Relaxed point defects in Pb4TiIr3O14 (R-3m)

Each is one defect in a periodic cell, named by the atoms that it adds and removes. Nearby atoms may have rearranged, and its site needn't be the most stable one. Unless it was free, the lattice is the bulk crystal's, which may come from another functional.

One O vacancy (Ir12O55Pb16Ti4), relaxed in r2SCAN:
87
Lattice="0 8.3617 6.0259 7.2414 -4.1808 6.0259 7.2414 4.1808 -6.0259" pbc="T T T"
Pb 3.66 2.113 -2.978
Pb 10.823 2.113 -2.978
Pb 7.241 8.316 -2.978
O 5.77 3.332 -2.591
O 8.713 3.332 -2.591
O 7.241 5.88 -2.591
O 7.241 1.564 -1.128
O 4.975 5.489 -1.128
O 9.508 5.489 -1.128
O 3.807 2.198 -0.715
O 10.676 2.198 -0.715
O 7.241 8.146 -0.715
Pb 3.653 0.018 0.012
Pb 10.83 0.018 0.012
Ti 7.241 0.088 0.035
Pb 1.842 3.154 0.012
Pb 12.641 3.154 0.012
Ti 3.697 6.227 0.035
Ti 10.786 6.227 0.035
Pb 5.431 9.37 0.012
Pb 9.052 9.37 0.012
Pb 5.541 3.199 0.067
Pb 8.942 3.199 0.067
Pb 7.241 6.144 0.067
O 1.463 0.844 1.058
O 5.835 0.819 1.126
O 8.648 0.819 1.126
O 13.02 0.844 1.058
O 3.626 4.644 1.126
O 10.857 4.644 1.126
O 5.033 7.08 1.126
O 9.45 7.08 1.126
O 7.241 10.854 1.058
O 3.628 0.389 2.563
O 10.854 0.389 2.563
O 2.151 2.948 2.563
O 5.07 2.927 2.619
O 9.413 2.927 2.619
O 12.331 2.948 2.563
O 7.241 6.688 2.619
O 5.764 9.206 2.563
O 8.718 9.206 2.563
Ir 1.817 1.049 2.964
Ir 12.666 1.049 2.964
Pb 7.241 4.181 2.973
Ir 7.241 10.444 2.964
Ir 5.434 1.033 3.072
Ir 9.049 1.033 3.072
Ir 3.612 4.19 3.072
Ir 10.871 4.19 3.072
Ir 5.419 7.32 3.072
Ir 9.064 7.32 3.072
O 5.76 -0.866 3.476
O 8.723 -0.866 3.476
O 7.241 1.671 3.539
O 2.13 5.421 3.476
O 5.068 5.436 3.539
O 9.415 5.436 3.539
O 12.353 5.421 3.476
O 3.612 7.988 3.476
O 10.871 7.988 3.476
O 7.241 -2.537 4.926
O 1.424 7.54 4.926
O 13.059 7.54 4.926
O 5.105 1.234 4.999
O 9.378 1.234 4.999
O 3.622 3.804 4.999
O 10.861 3.804 4.999
O 5.758 7.504 4.999
O 8.725 7.504 4.999
O 7.241 4.181 5.124
Pb 7.241 2.097 6.045
Pb 5.437 5.223 6.045
Pb 9.046 5.223 6.045
O 7.241 0.014 6.847
O 3.633 6.264 6.847
O 10.85 6.264 6.847
O 5.122 2.957 7.076
O 9.361 2.957 7.076
O 7.241 6.628 7.076
O 7.241 2.476 8.568
O 5.765 5.033 8.568
O 8.718 5.033 8.568
Ir 5.441 3.141 9.015
Ir 9.042 3.141 9.015
Ir 7.241 6.26 9.015
Ti 7.241 4.181 11.953
